Relaxed crystal structures

Ni3Fe3O8 (R-3m), relaxed in r2SCAN+U:
{"group": "R-3m", "cell": {"a": 5.87, "c": 14.418}, "sites": [["Ni", "9d", 0.5, 0, 0.5], ["Fe", "3a", 0, 0, 0], ["Fe", "6c", 0, 0, 0.3734], ["O", "6c", 0, 0, 0.2395], ["O", "18h", 0.1582, 0.8418, 0.0833]]}

NiFe3O6 (P1), relaxed in r2SCAN+U:
{"group": "P1", "cell": {"a": 5.476, "b": 5.388, "c": 5.341, "alpha": 55.6, "beta": 56.01, "gamma": 54.32}, "sites": [["Ni", "1a", 0.357, 0.35, 0.343], ["Fe", "1a", 0.1524, 0.142, 0.1417], ["Fe", "1a", 0.6622, 0.642, 0.655], ["Fe", "1a", 0.867, 0.8592, 0.8551], ["O", "1a", 0.562, 0.9567, 0.2552], ["O", "1a", 0.2667, 0.556, 0.9543], ["O", "1a", 0.9482, 0.2489, 0.5561], ["O", "1a", 0.4553, 0.0692, 0.7335], ["O", "1a", 0.7619, 0.4587, 0.0496], ["O", "1a", 0.0777, 0.7386, 0.441]]}

NiTcO3 (R32), relaxed in r2SCAN+U:
{"group": "R32", "cell": {"a": 5.111, "c": 13.88}, "sites": [["Tc", "6c", 0, 0, 0.0963], ["Ni", "6c", 0, 0, 0.4004], ["O", "9d", 0.3025, 0, 0], ["O", "9e", 0.6811, 0, 0.5]]}

NiTcO3 (P-1), relaxed in r2SCAN+U:
{"group": "P-1", "cell": {"a": 5.493, "b": 5.635, "c": 5.693, "alpha": 53.89, "beta": 52.32, "gamma": 52.13}, "sites": [["Ni", "2i", 0.3487, 0.3568, 0.3469], ["Tc", "2i", 0.1888, 0.1404, 0.1433], ["O", "2i", 0.574, 0.9422, 0.2538], ["O", "2i", 0.2343, 0.5611, 0.9421], ["O", "2i", 0.9314, 0.238, 0.5577]]}
